Relaxed structures from a DFT study of interstitial F in a stack of amorphous HfO2 between TiN(001) electrodes with 5.2 more O per nm²

They can include metastable forms and reference structures, such as a clean host or a free molecule. Learned potentials proposed many of the starting structures, and made any amorphous part.

A periodic cell (FHf53N65O118Ti65), relaxed in r2SCAN:
302
Lattice="10.79 0 0 0 10.79 0 0.7237 -0.3621 28.615" pbc="T T T"
Ti 10.093 3.138 0.02
N 9.675 5.218 0.042
Ti 2.492 8.206 0.036
N 3.908 1.925 0.075
N 1.358 3.563 0.149
N 5.54 4.394 0.12
N 3.003 6.082 0.051
N 7.207 6.889 0.093
N 0.514 7.735 0.126
N 4.774 8.587 0.125
N 8.867 9.38 0.088
N 6.35 0.276 0.165
N 10.459 1.096 0.188
N 7.988 2.736 0.192
N 1.786 1.501 2.125
N 3.453 3.995 2.133
N 0.95 5.657 2.147
N 5.114 6.489 2.143
N 2.608 8.155 2.123
N 4.271 10.636 2.14
Ti 6.405 0.292 2.194
N 8.423 0.665 2.175
Ti 10.448 1.055 2.205
Ti 3.918 1.916 2.179
N 5.942 2.328 2.183
Ti 7.965 2.727 2.196
N 10.078 3.162 2.166
Ti 1.387 3.585 2.204
Ti 5.527 4.37 2.182
N 7.603 4.822 2.154
Ti 9.676 5.244 2.208
Ti 3.011 6.08 2.174
Ti 7.219 6.897 2.196
N 9.252 7.312 2.154
Ti 0.505 7.749 2.184
Ti 4.705 8.585 2.16
N 6.789 8.977 2.155
Ti 8.881 9.401 2.175
N 0.116 9.808 2.225
Ti 2.134 10.207 2.154
Ti 1.79 1.486 4.129
Ti 2.624 8.166 4.245
N 6.347 0.258 4.309
Ti 8.432 0.659 4.318
N 10.503 1.092 4.342
N 3.851 1.91 4.315
Ti 5.921 2.329 4.307
N 8.009 2.745 4.3
Ti 10.098 3.146 4.29
N 1.37 3.569 4.313
Ti 3.433 3.96 4.274
N 5.52 4.396 4.274
Ti 7.609 4.836 4.284
N 9.671 5.245 4.284
Ti 0.942 5.651 4.276
N 3.031 6.066 4.267
Ti 5.124 6.47 4.282
N 7.185 6.899 4.268
Ti 9.243 7.34 4.315
N 0.537 7.742 4.31
N 4.691 8.561 4.281
Ti 6.754 8.965 4.289
N 8.84 9.395 4.299
N 2.195 10.232 4.348
Ti 4.257 10.65 4.264
Ti 0.128 9.839 4.36
F 1.772 1.588 6.296
Ti 7.195 6.896 6.348
Ti 6.356 0.237 6.439
Ti 7.975 2.762 6.387
N 10.094 3.172 6.427
Ti 1.343 3.758 6.396
N 3.435 3.951 6.423
Ti 5.527 4.382 6.358
N 7.595 4.828 6.43
Ti 9.653 5.233 6.376
N 0.948 5.676 6.45
Ti 3.043 6.055 6.357
N 5.121 6.459 6.397
Ti 0.537 7.714 6.421
N 2.638 8.106 6.431
Ti 4.723 8.568 6.392
Ti 8.796 9.393 6.418
N 4.28 10.643 6.357
N 8.395 0.677 6.478
Ti 10.3 1.095 6.451
Ti 4.022 1.912 6.464
N 5.94 2.315 6.467
N 9.256 7.331 6.464
N 6.758 8.966 6.46
N 10.887 9.822 6.465
Ti 2.283 10.066 6.542
N 1.743 -0.017 8.328
N 3.044 5.967 8.428
N 7.197 6.885 8.445
N 10.429 1.212 8.507
N 3.806 1.891 8.486
N 7.998 2.781 8.482
N 1.371 3.606 8.501
N 5.561 4.358 8.452
N 9.64 5.29 8.452
Ti 5.16 6.386 8.519
N 4.754 8.421 8.475
N 8.78 9.412 8.544
N 6.36 0.254 8.579
Ti 9.204 7.33 8.639
N 0.588 7.8 8.559
N 2.8 9.974 8.558
Ti 6.025 2.401 8.75
Ti 7.628 4.874 8.688
Ti 0.968 5.653 8.707
Ti 2.789 7.988 8.653
Ti 10.796 9.822 8.666
Ti 9.982 3.239 8.822
Ti 3.464 3.977 8.832
Ti 6.71 8.884 8.764
Ti 8.408 0.707 8.873
Ti 1.583 1.734 9.148
Ti 4.431 0.086 9.205
O 5.067 6.083 10.352
O 5.88 2.482 10.515
O 9.962 3.468 10.547
O 0.69 5.787 10.483
O 2.73 7.863 10.537
O 0.34 9.822 10.52
O 8.631 0.851 10.607
O 3.696 3.746 10.625
O 7.648 4.936 10.575
O 9.35 7.416 10.558
O 6.419 8.549 10.604
O 4.144 0.418 10.894
O 1.685 1.51 10.944
Hf 0.71 7.842 11.22
Hf 5.795 4.361 11.359
Hf 9.636 5.283 11.575
Hf 4.451 7.526 11.656
Hf 7.964 8.507 11.944
Hf 3.599 2.052 12.114
Hf 0.827 0.114 12.246
O 7.29 10.447 12.416
Hf 8.333 1.408 12.517
O 7.192 3.007 12.619
O 5.598 6.102 12.715
O 10.912 6.625 12.678
O 1.621 9.073 12.671
O 9.761 9.055 12.707
O 8.341 6.562 12.822
O 3.041 6.761 12.917
O 4.523 8.996 13.002
O 10.31 1.407 13.082
O 2.292 3.484 13.093
O 4.756 3.666 13.052
O 9.968 4.208 13.166
O 2.4 0.848 13.281
O 4.864 1.181 13.679
O 7.004 8.338 13.755
Hf 3.292 5.125 14.019
Hf 6.048 10.149 14.05
Hf 9.777 7.512 14.137
Hf 0.572 3.272 14.162
Hf 2.821 8.583 14.284
Hf 6.678 6.337 14.428
O 7.43 1.138 14.493
Hf 6.192 2.862 14.502
O 7.397 4.495 14.76
O 1.524 4.934 15.049
O 0.802 7.79 15.012
O 4.924 5.19 15.239
Hf 3.257 0.934 15.265
O 4.347 9.84 15.285
O 1.848 10.094 15.292
O 8.581 6.513 15.547
O 3.183 6.958 15.521
O 9.253 8.924 15.515
O 1.657 2.119 15.638
O 10.064 0.683 15.901
O 4.692 2.414 15.946
O 10.091 3.339 15.86
O 6.808 9.946 16.023
O 6.177 7.311 16.193
Hf 10.979 9.581 16.341
Hf 8.664 4.571 16.433
O 7.315 2.728 16.481
Hf 8.163 0.75 16.551
Hf 1.342 6.472 16.598
Hf 7.88 8.226 17.049
Hf 4.559 6.361 17.098
Hf 11.111 2.036 17.194
O 10.453 5.53 17.237
O 3.513 0.407 17.255
Hf 5.06 9.803 17.335
O 0.615 8.053 17.573
Hf 5.627 2.717 17.748
O 4.014 8.211 17.708
O 8.972 9.891 17.772
O 0.759 0.104 17.891
O 6.432 0.772 17.949
O 5.73 4.726 17.887
O 2.726 5.762 17.911
O 9.296 1.685 18.153
O 8.152 6.669 18.273
O 8.342 4.308 18.391
O 6.499 8.853 18.509
O 1.748 2.265 18.621
Hf 2.651 0.456 19.103
Hf 9.909 5.942 19.15
O 4.484 1.987 19.289
O 10.628 3.93 19.41
O 4.91 6.454 19.387
Hf 10.076 10.472 19.429
O 4.534 10.209 19.473
Hf 6.834 5.449 19.628
O 6.757 2.815 19.724
Hf 8.833 2.838 19.878
O 9.691 8.314 19.86
Hf 6.271 0.609 20.039
Hf 2.922 6.069 20.038
O 0.924 6.501 20.008
O 1.341 9.908 19.994
O 8.303 0.632 20.349
O 2.953 4.075 20.295
Hf 5.244 8.332 20.259
O 10.575 1.497 20.464
Hf 1.209 2.99 20.556
O 7.137 7.264 20.596
O 8.66 5.055 20.655
O 3.047 7.981 20.777
O 2.627 1.437 20.929
Hf 4.505 2.987 21.099
Hf 0.798 8.303 21.064
O 5.656 4.661 21.335
O 6.415 9.706 21.303
O 10.17 9.872 21.534
Hf 8.493 8.457 21.622
O 5.516 1.347 21.802
O 8.91 2.86 21.976
O 0.63 4.273 22.062
O 9.866 7.103 22.123
O 2.978 5.905 22.169
O 5.202 7.41 22.156
Hf 9.588 0.939 22.358
O 3.808 9.972 22.368
Hf 9.434 4.99 22.663
Hf 2.734 0.803 22.896
O 3.374 2.876 22.854
O 8.222 10.24 22.939
O 0.712 1.403 22.993
O 1.387 8.341 23.007
Hf 3.455 7.859 23.065
Hf 5.734 -0.276 23.231
Hf 5.85 5.62 23.169
O 7.722 5.955 23.217
Hf 1.988 4.786 23.525
O 6.325 3.706 24.145
O 10.908 5.732 24.186
O 6.864 1.021 24.347
O 4.222 0.963 24.365
O 9.266 3.889 24.406
O 3.902 4.63 24.427
O 6.652 9.108 24.421
O 1.821 -0.084 24.547
O 9.438 1.191 24.506
O 2.41 6.676 24.63
O 4.972 6.822 24.576
O 9.685 8.83 24.597
O 4.135 9.122 24.618
O 1.221 3.342 24.835
Hf 11.239 7.721 24.789
Hf 4.709 2.839 24.97
Hf 8.33 10.166 25.091
Hf 11.39 1.441 25.209
Hf 7.84 2.604 25.162
Hf 10.468 4.597 25.944
Hf 5.623 8.268 25.949
Hf 3.015 9.992 26.048
Hf 3.682 5.826 26.095
O 1.262 8.875 26.347
O 6.143 2.493 26.439
O 10.168 6.672 26.54
O 10.212 -0.177 26.694
O 8.058 1.043 26.712
O 2.262 1.056 26.709
O 4.005 3.78 26.712
O 8.448 4.187 26.7
O 1.682 5.265 26.717
O 7.542 8.83 26.712
O 10.643 2.675 26.782
O 5.712 6.256 26.774
O 3.614 7.857 26.774
O 4.996 10.158 26.761
Ti 11.368 9.575 28.002
Ti 6.7 1.931 28.112
Ti 9.122 0.423 28.186
Ti 10.01 6.895 28.348
Ti 4.176 3.578 28.541
Ti 8.292 4.426 28.484
Ti 1.68 5.252 28.55
Ti 7.546 8.619 28.531
Ti 2.457 1.145 28.582
Ti 5.896 6.118 28.57
N 2.829 9.867 28.594
Ti 5.085 10.328 28.608

A periodic cell (FHf53N65O118Ti65), relaxed in r2SCAN:
302
Lattice="10.79 0 0 0 10.79 0 0.7237 -0.3621 28.615" pbc="T T T"
Ti 10.086 3.126 0.024
Ti 2.495 8.176 0.034
N 3.906 1.911 0.089
N 9.681 5.207 0.059
N 3.006 6.066 0.076
N 7.209 6.877 0.101
N 0.514 7.713 0.137
N 4.763 8.571 0.13
N 8.861 9.365 0.094
N 6.348 0.254 0.176
N 10.458 1.081 0.193
N 7.993 2.725 0.202
N 1.36 3.549 0.157
N 5.548 4.402 0.151
N 1.783 1.487 2.122
N 3.454 3.983 2.144
N 2.602 8.139 2.128
N 4.269 10.62 2.14
Ti 6.402 0.27 2.202
N 8.422 0.652 2.179
Ti 10.441 1.048 2.208
Ti 3.922 1.906 2.186
N 5.944 2.317 2.173
Ti 7.972 2.71 2.21
N 10.079 3.146 2.178
Ti 1.386 3.568 2.213
Ti 5.53 4.374 2.197
N 7.608 4.811 2.17
Ti 9.679 5.226 2.221
N 0.95 5.64 2.159
Ti 3.012 6.061 2.183
N 5.117 6.479 2.153
Ti 7.219 6.888 2.202
N 9.25 7.296 2.169
Ti 0.496 7.73 2.188
Ti 4.713 8.565 2.169
N 6.788 8.962 2.159
Ti 8.876 9.389 2.185
N 0.108 9.791 2.222
Ti 2.118 10.195 2.157
Ti 1.783 1.467 4.121
Ti 2.626 8.158 4.247
N 6.351 0.246 4.315
Ti 8.43 0.642 4.324
N 3.859 1.902 4.302
Ti 5.939 2.323 4.308
N 8.016 2.732 4.32
Ti 10.103 3.128 4.309
N 1.375 3.55 4.338
Ti 3.439 3.947 4.282
N 5.524 4.388 4.287
Ti 7.611 4.822 4.303
N 9.67 5.225 4.305
Ti 0.936 5.629 4.289
N 3.03 6.051 4.274
Ti 5.123 6.462 4.299
N 7.184 6.886 4.278
Ti 9.24 7.32 4.329
N 0.535 7.721 4.307
N 4.69 8.551 4.274
Ti 6.755 8.952 4.294
N 8.839 9.378 4.312
N 2.194 10.214 4.299
Ti 4.254 10.637 4.263
N 10.506 1.074 4.366
Ti 0.126 9.817 4.358
F 1.905 1.523 6.248
Ti 6.35 0.222 6.435
Ti 4.045 1.921 6.408
Ti 7.961 2.729 6.422
Ti 1.355 3.728 6.44
N 3.44 3.959 6.433
Ti 5.525 4.388 6.367
N 7.59 4.819 6.447
Ti 9.655 5.196 6.402
Ti 3.025 6.063 6.367
N 5.112 6.467 6.413
Ti 7.192 6.904 6.363
Ti 0.523 7.681 6.415
N 2.626 8.105 6.423
Ti 4.715 8.562 6.364
Ti 8.799 9.395 6.439
N 4.266 10.628 6.402
N 8.378 0.657 6.455
Ti 10.335 1.079 6.511
N 5.947 2.313 6.472
N 10.11 3.15 6.453
N 0.944 5.645 6.468
N 9.247 7.313 6.471
N 6.754 8.958 6.464
N 10.912 9.778 6.466
Ti 2.265 10.027 6.467
N 0.592 0.892 8.266
N 3.841 1.925 8.432
N 3.015 6.029 8.422
N 2.359 10.045 8.423
N 10.12 1.276 8.533
N 7.935 2.785 8.518
N 5.549 4.371 8.488
N 9.622 5.278 8.476
Ti 5.139 6.441 8.506
N 7.173 6.898 8.45
N 4.682 8.515 8.51
N 6.288 0.219 8.567
N 1.42 3.579 8.561
Ti 9.189 7.312 8.644
N 0.561 7.765 8.565
N 8.781 9.394 8.551
Ti 7.569 4.856 8.684
Ti 0.977 5.646 8.735
Ti 2.708 8.102 8.656
Ti 10.949 9.792 8.655
Ti 5.924 2.337 8.819
Ti 3.497 4.076 8.809
Ti 6.685 8.89 8.791
Ti 8.283 0.622 8.898
Ti 9.907 3.279 8.906
Ti 4.263 10.654 8.963
Ti 2.022 1.784 9.188
O 5.015 6.113 10.343
O 0.671 5.792 10.501
O 2.685 7.942 10.524
O 0.336 9.87 10.52
O 4.044 0.308 10.639
O 8.525 0.806 10.62
O 5.73 2.442 10.593
O 9.905 3.44 10.631
O 3.658 3.775 10.608
O 7.614 4.944 10.58
O 9.333 7.399 10.566
O 6.403 8.529 10.614
O 1.773 1.587 10.982
Hf 5.77 4.411 11.335
Hf 0.657 7.861 11.254
Hf 9.62 5.276 11.611
Hf 4.416 7.568 11.632
Hf 7.952 8.476 11.948
Hf 3.698 2.035 12.061
Hf 0.919 0.156 12.219
O 7.327 10.407 12.442
Hf 8.385 1.377 12.526
O 7.245 2.965 12.591
O 5.571 6.115 12.705
O 10.911 6.606 12.698
O 9.766 8.987 12.683
O 1.61 9.082 12.672
O 8.33 6.53 12.833
O 3.029 6.776 12.891
O 4.809 3.674 13.036
O 4.534 9.012 12.993
O 10.381 1.397 13.061
O 2.377 3.429 13.108
O 2.526 0.79 13.247
O 9.995 4.212 13.202
O 4.947 1.172 13.617
O 7.006 8.312 13.765
Hf 3.338 5.133 13.982
Hf 9.771 7.494 14.148
Hf 6.08 10.136 14.055
Hf 0.627 3.283 14.162
Hf 2.828 8.606 14.275
Hf 6.667 6.327 14.431
O 7.481 1.117 14.492
Hf 6.248 2.833 14.459
O 7.407 4.489 14.732
O 1.572 4.94 15.017
O 0.807 7.802 14.999
Hf 3.296 0.945 15.245
O 4.93 5.218 15.237
O 4.369 9.854 15.275
O 1.864 10.105 15.292
O 3.2 6.989 15.504
O 9.255 8.919 15.509
O 1.685 2.107 15.623
O 8.576 6.5 15.557
O 10.134 3.321 15.845
O 10.086 0.673 15.891
O 4.74 2.41 15.903
O 6.828 9.945 16.025
O 6.19 7.324 16.195
Hf 10.99 9.574 16.327
Hf 8.696 4.548 16.399
Hf 8.191 0.741 16.549
O 7.359 2.728 16.46
Hf 1.362 6.481 16.569
Hf 4.571 6.388 17.093
Hf 7.893 8.222 17.059
O 3.537 0.422 17.231
Hf 11.138 2.021 17.188
O 10.485 5.514 17.201
Hf 5.08 9.816 17.327
O 0.607 8.038 17.561
Hf 5.665 2.745 17.716
O 4.014 8.235 17.704
O 8.984 9.893 17.77
O 0.769 0.081 17.88
O 6.45 0.786 17.931
O 5.767 4.753 17.864
O 2.738 5.793 17.888
O 9.328 1.68 18.151
O 8.183 6.681 18.296
O 8.402 4.318 18.363
O 6.507 8.853 18.503
O 1.748 2.233 18.633
Hf 2.635 0.416 19.063
Hf 9.952 5.904 19.121
O 4.516 2.027 19.251
O 10.678 3.926 19.432
O 4.928 6.473 19.379
Hf 10.071 10.48 19.439
O 4.551 10.231 19.456
Hf 6.868 5.472 19.607
O 6.801 2.845 19.67
Hf 8.875 2.854 19.872
O 9.675 8.357 19.885
Hf 6.277 0.656 20.011
Hf 2.927 6.1 20.015
O 0.929 6.53 20
O 1.31 9.896 19.991
O 2.952 4.101 20.158
O 8.309 0.663 20.349
Hf 5.254 8.355 20.263
O 10.588 1.506 20.48
Hf 1.271 2.963 20.613
O 8.678 5.07 20.64
O 7.147 7.285 20.599
O 3.065 8.009 20.78
O 2.651 1.347 20.872
Hf 4.471 3.037 21.033
Hf 0.782 8.307 21.081
O 5.667 4.66 21.332
O 6.426 9.752 21.281
Hf 8.492 8.457 21.637
O 10.153 9.889 21.579
O 5.515 1.425 21.767
O 8.91 2.881 21.975
O 0.598 4.308 22.036
O 2.995 5.906 22.137
O 9.896 7.127 22.133
O 5.224 7.417 22.156
Hf 9.579 0.962 22.362
O 3.864 9.989 22.392
O 3.059 2.988 22.58
Hf 9.446 4.994 22.66
Hf 2.728 0.811 22.866
O 0.708 1.408 22.99
O 1.41 8.359 23.018
O 8.154 10.307 22.96
Hf 3.478 7.858 23.064
Hf 5.79 -0.185 23.18
Hf 5.877 5.614 23.166
O 7.741 6 23.195
Hf 2.022 4.729 23.464
O 4.226 1.13 24.231
O 6.424 3.766 24.223
O 10.907 5.732 24.18
O 6.821 1.117 24.397
O 9.304 3.885 24.405
O 3.96 4.525 24.391
O 6.598 9.175 24.437
O 1.855 -0.064 24.546
O 9.448 1.182 24.521
O 2.423 6.617 24.604
O 4.969 6.809 24.563
O 9.656 8.819 24.577
O 4.066 9.104 24.656
O 1.231 3.348 24.84
Hf 11.229 7.709 24.751
Hf 4.875 2.825 25.083
Hf 8.321 10.164 25.109
Hf 11.414 1.451 25.209
Hf 7.926 2.62 25.223
Hf 10.506 4.606 25.94
Hf 5.596 8.269 25.942
Hf 3.684 5.784 26.058
Hf 2.966 9.945 26.082
O 1.239 8.832 26.339
O 6.241 2.535 26.542
O 10.177 6.666 26.547
O 10.228 -0.211 26.704
O 2.257 1.042 26.717
O 8.081 0.995 26.727
O 4.033 3.775 26.736
O 8.488 4.209 26.711
O 1.698 5.25 26.729
O 7.523 8.809 26.709
O 10.636 2.666 26.781
O 5.703 6.243 26.771
O 3.601 7.808 26.784
O 4.963 10.152 26.764
Ti 11.363 9.55 28.014
Ti 9.139 0.389 28.197
Ti 6.738 1.911 28.209
Ti 10.012 6.881 28.348
Ti 8.3 4.43 28.496
Ti 7.538 8.608 28.532
Ti 2.449 1.134 28.589
Ti 4.184 3.564 28.573
Ti 1.685 5.234 28.563
Ti 5.891 6.105 28.564
N 2.819 9.844 28.592
Ti 5.074 10.318 28.61

A periodic cell (FHf53N65O118Ti65), relaxed in r2SCAN:
302
Lattice="10.79 0 0 0 10.79 0 0.7237 -0.3621 28.615" pbc="T T T"
Ti 10.063 3.136 0.018
Ti 2.476 8.138 0.015
N 3.886 1.915 0.092
N 9.663 5.211 0.064
N 2.99 6.07 0.087
N 7.192 6.88 0.108
N 0.5 7.707 0.138
N 4.758 8.567 0.131
N 8.846 9.362 0.099
N 6.338 0.258 0.179
N 10.449 1.097 0.174
N 7.97 2.732 0.202
N 1.346 3.546 0.161
N 5.532 4.403 0.162
N 1.769 1.492 2.141
N 2.595 8.125 2.116
Ti 2.112 10.192 2.106
N 4.273 10.627 2.125
Ti 6.381 0.274 2.203
N 8.389 0.651 2.178
Ti 10.399 1.029 2.176
Ti 3.913 1.915 2.183
N 5.924 2.324 2.191
Ti 7.951 2.737 2.219
N 10.053 3.162 2.166
Ti 1.351 3.573 2.218
N 3.441 3.987 2.151
Ti 5.523 4.387 2.21
N 7.586 4.816 2.179
Ti 9.641 5.249 2.234
N 0.932 5.64 2.171
Ti 3.011 6.051 2.201
N 5.102 6.474 2.169
Ti 7.194 6.876 2.225
N 9.23 7.293 2.177
Ti 0.486 7.723 2.196
Ti 4.711 8.553 2.178
N 6.77 8.96 2.171
Ti 8.834 9.368 2.189
N 0.084 9.785 2.236
N 2.341 10.113 4.046
Ti 1.842 1.538 4.148
N 10.319 1.163 4.171
Ti 4.271 10.62 4.248
N 6.329 0.249 4.336
Ti 8.378 0.666 4.347
N 3.836 1.901 4.325
Ti 5.889 2.305 4.345
N 7.976 2.739 4.335
Ti 10.075 3.144 4.289
N 1.354 3.549 4.344
Ti 3.418 3.968 4.289
N 5.502 4.388 4.322
Ti 7.586 4.811 4.332
N 9.652 5.223 4.322
Ti 0.933 5.634 4.312
N 3.015 6.057 4.301
Ti 5.086 6.467 4.33
N 7.164 6.889 4.309
N 0.515 7.732 4.329
Ti 2.599 8.145 4.282
N 4.681 8.543 4.295
Ti 6.753 8.971 4.325
N 8.827 9.381 4.331
Ti 10.831 9.76 4.311
Ti 9.241 7.31 4.355
F 1.028 0.279 5.435
Ti 7.987 2.729 6.447
Ti 5.517 4.356 6.422
Ti 9.66 5.195 6.434
Ti 2.997 6.039 6.407
N 5.087 6.464 6.443
Ti 7.166 6.876 6.402
Ti 4.672 8.57 6.408
Ti 6.296 0.257 6.48
N 8.406 0.666 6.518
Ti 3.842 1.931 6.531
N 5.918 2.316 6.5
N 10.082 3.137 6.473
Ti 1.372 3.558 6.491
N 3.44 3.989 6.465
N 7.578 4.808 6.476
N 0.935 5.643 6.48
N 9.226 7.295 6.503
Ti 0.513 7.739 6.476
N 2.59 8.163 6.479
N 6.728 8.961 6.499
Ti 8.77 9.395 6.478
N 4.247 10.639 6.455
Ti 10.423 1.138 6.592
N 10.763 9.661 6.692
Ti 2.312 10.214 6.663
N 1.88 1.661 6.821
N 7.978 2.754 8.526
N 5.543 4.362 8.52
N 9.629 5.229 8.493
N 3.002 6.033 8.462
Ti 5.117 6.434 8.535
N 7.162 6.876 8.463
N 4.647 8.527 8.537
N 6.306 0.24 8.592
N 10.478 1.117 8.551
N 3.875 1.935 8.571
N 1.37 3.615 8.618
N 0.53 7.732 8.594
N 8.751 9.374 8.608
N 2.244 10.203 8.553
Ti 7.612 4.809 8.699
Ti 9.175 7.312 8.682
Ti 2.67 8.083 8.668
Ti 10.834 9.777 8.707
Ti 1.782 1.604 8.844
Ti 5.92 2.326 8.847
Ti 0.943 5.628 8.761
Ti 6.679 8.915 8.808
Ti 8.371 0.676 8.858
Ti 10.036 3.178 8.93
Ti 3.439 4.011 8.912
Ti 4.269 -0.091 9.078
O 5.067 6.145 10.367
O 0.667 5.783 10.529
O 2.66 7.961 10.533
O 8.597 0.851 10.58
O 5.708 2.441 10.636
O 9.941 3.405 10.637
O 7.636 4.914 10.588
O 9.319 7.354 10.588
O 6.4 8.54 10.616
O 11.055 9.806 10.57
O 3.7 3.875 10.687
O 4.183 0.206 10.771
O 1.895 1.496 10.776
Hf 0.648 7.85 11.321
Hf 5.786 4.423 11.36
Hf 9.622 5.24 11.631
Hf 4.394 7.591 11.628
Hf 3.737 2.025 11.982
Hf 7.951 8.436 11.954
Hf 1.006 0.217 12.104
O 7.386 10.392 12.423
Hf 8.44 1.363 12.509
O 7.289 2.943 12.582
O 5.502 6.104 12.743
O 10.906 6.555 12.738
O 9.754 8.897 12.706
O 1.615 9.128 12.67
O 8.306 6.484 12.847
O 2.995 6.804 12.881
O 10.446 1.39 12.996
O 4.544 9.01 12.996
O 2.391 3.455 13.052
O 4.841 3.651 13.055
O 2.56 0.841 13.212
O 9.989 4.166 13.214
O 4.987 1.153 13.601
O 6.995 8.294 13.76
Hf 3.371 5.139 13.937
Hf 6.106 10.136 14.038
Hf 0.679 3.285 14.142
Hf 9.759 7.455 14.168
Hf 2.833 8.623 14.27
Hf 6.281 2.794 14.436
O 7.527 1.095 14.477
Hf 6.645 6.319 14.451
O 7.387 4.48 14.731
O 1.611 4.944 14.995
O 0.811 7.813 14.987
Hf 3.33 0.95 15.216
O 4.913 5.243 15.255
O 4.394 9.86 15.267
O 1.89 10.123 15.287
O 3.208 7.031 15.516
O 9.261 8.896 15.521
O 1.717 2.113 15.602
O 8.55 6.482 15.575
O 10.165 3.314 15.833
O 10.105 0.664 15.871
O 4.768 2.408 15.886
O 6.845 9.945 16.015
O 6.187 7.341 16.209
Hf 11.008 9.569 16.306
O 7.386 2.713 16.448
Hf 8.709 4.522 16.375
Hf 8.212 0.73 16.539
Hf 1.38 6.487 16.548
Hf 4.571 6.398 17.097
Hf 7.902 8.222 17.063
O 3.558 0.434 17.218
Hf 11.163 2.01 17.16
O 10.493 5.521 17.172
Hf 5.093 9.822 17.316
O 0.626 8.039 17.551
Hf 5.683 2.752 17.698
O 4.031 8.248 17.739
O 8.996 9.898 17.765
O 0.79 0.075 17.863
O 6.46 0.787 17.917
O 5.782 4.759 17.856
O 2.739 5.801 17.887
O 9.357 1.678 18.143
O 8.422 4.323 18.343
O 8.194 6.692 18.312
O 6.522 8.87 18.508
O 1.755 2.234 18.624
Hf 2.649 0.418 19.046
Hf 9.97 5.898 19.095
O 4.531 2.043 19.236
O 10.694 3.935 19.423
O 4.936 6.469 19.382
Hf 10.087 10.493 19.426
O 4.561 10.247 19.454
O 6.824 2.844 19.648
Hf 6.883 5.481 19.595
Hf 8.892 2.859 19.857
O 9.684 8.38 19.878
Hf 6.291 0.664 19.991
Hf 2.929 6.109 20.007
O 0.93 6.538 20
O 1.319 9.906 19.986
O 2.96 4.11 20.146
Hf 5.258 8.361 20.245
O 8.322 0.668 20.342
O 10.599 1.517 20.478
Hf 1.285 2.966 20.604
O 8.689 5.074 20.626
O 7.152 7.291 20.597
O 3.068 8.017 20.779
O 2.666 1.347 20.861
Hf 4.474 3.04 21.02
Hf 0.785 8.318 21.072
O 5.677 4.654 21.325
O 6.435 9.757 21.267
Hf 8.495 8.474 21.614
O 10.164 9.904 21.581
O 5.532 1.437 21.752
O 8.913 2.889 21.964
O 0.598 4.313 22.027
O 3.001 5.909 22.131
O 9.892 7.143 22.134
O 5.229 7.419 22.149
Hf 9.579 0.97 22.352
O 3.882 9.992 22.399
O 3.045 2.993 22.561
Hf 9.444 4.995 22.646
Hf 2.732 0.812 22.858
O 0.709 1.419 22.988
O 1.414 8.369 23.013
O 8.146 10.319 22.955
Hf 3.482 7.857 23.054
Hf 5.811 -0.165 23.151
Hf 5.878 5.615 23.151
O 7.741 5.987 23.192
Hf 2.019 4.73 23.449
O 4.23 1.143 24.214
O 6.423 3.77 24.228
O 10.897 5.737 24.174
O 6.822 1.128 24.397
O 9.304 3.883 24.4
O 3.954 4.516 24.386
O 6.579 9.191 24.435
O 1.856 -0.048 24.549
O 9.447 1.184 24.518
O 2.416 6.608 24.596
O 4.967 6.803 24.558
O 9.647 8.827 24.576
Hf 11.221 7.715 24.726
O 4.033 9.083 24.667
O 1.23 3.36 24.837
Hf 4.876 2.826 25.084
Hf 8.311 10.169 25.106
Hf 11.408 1.47 25.188
Hf 7.926 2.627 25.224
Hf 10.499 4.617 25.933
Hf 5.586 8.267 25.931
Hf 3.673 5.773 26.045
Hf 2.954 9.938 26.083
O 1.225 8.83 26.329
O 6.237 2.539 26.549
O 10.165 6.669 26.548
O 10.21 -0.224 26.71
O 8.075 0.99 26.722
O 2.262 1.059 26.711
O 4.028 3.777 26.741
O 8.478 4.221 26.71
O 1.688 5.248 26.734
O 7.512 8.805 26.708
O 10.621 2.672 26.772
O 5.689 6.24 26.774
O 3.59 7.796 26.785
O 4.953 10.147 26.759
Ti 11.328 9.558 27.991
Ti 9.104 0.401 28.201
Ti 6.709 1.924 28.218
Ti 10.001 6.876 28.348
Ti 8.282 4.433 28.495
Ti 7.529 8.602 28.529
Ti 2.448 1.17 28.553
Ti 4.172 3.585 28.584
Ti 1.664 5.235 28.569
Ti 5.881 6.118 28.566
N 2.815 9.843 28.582
Ti 5.072 10.309 28.605
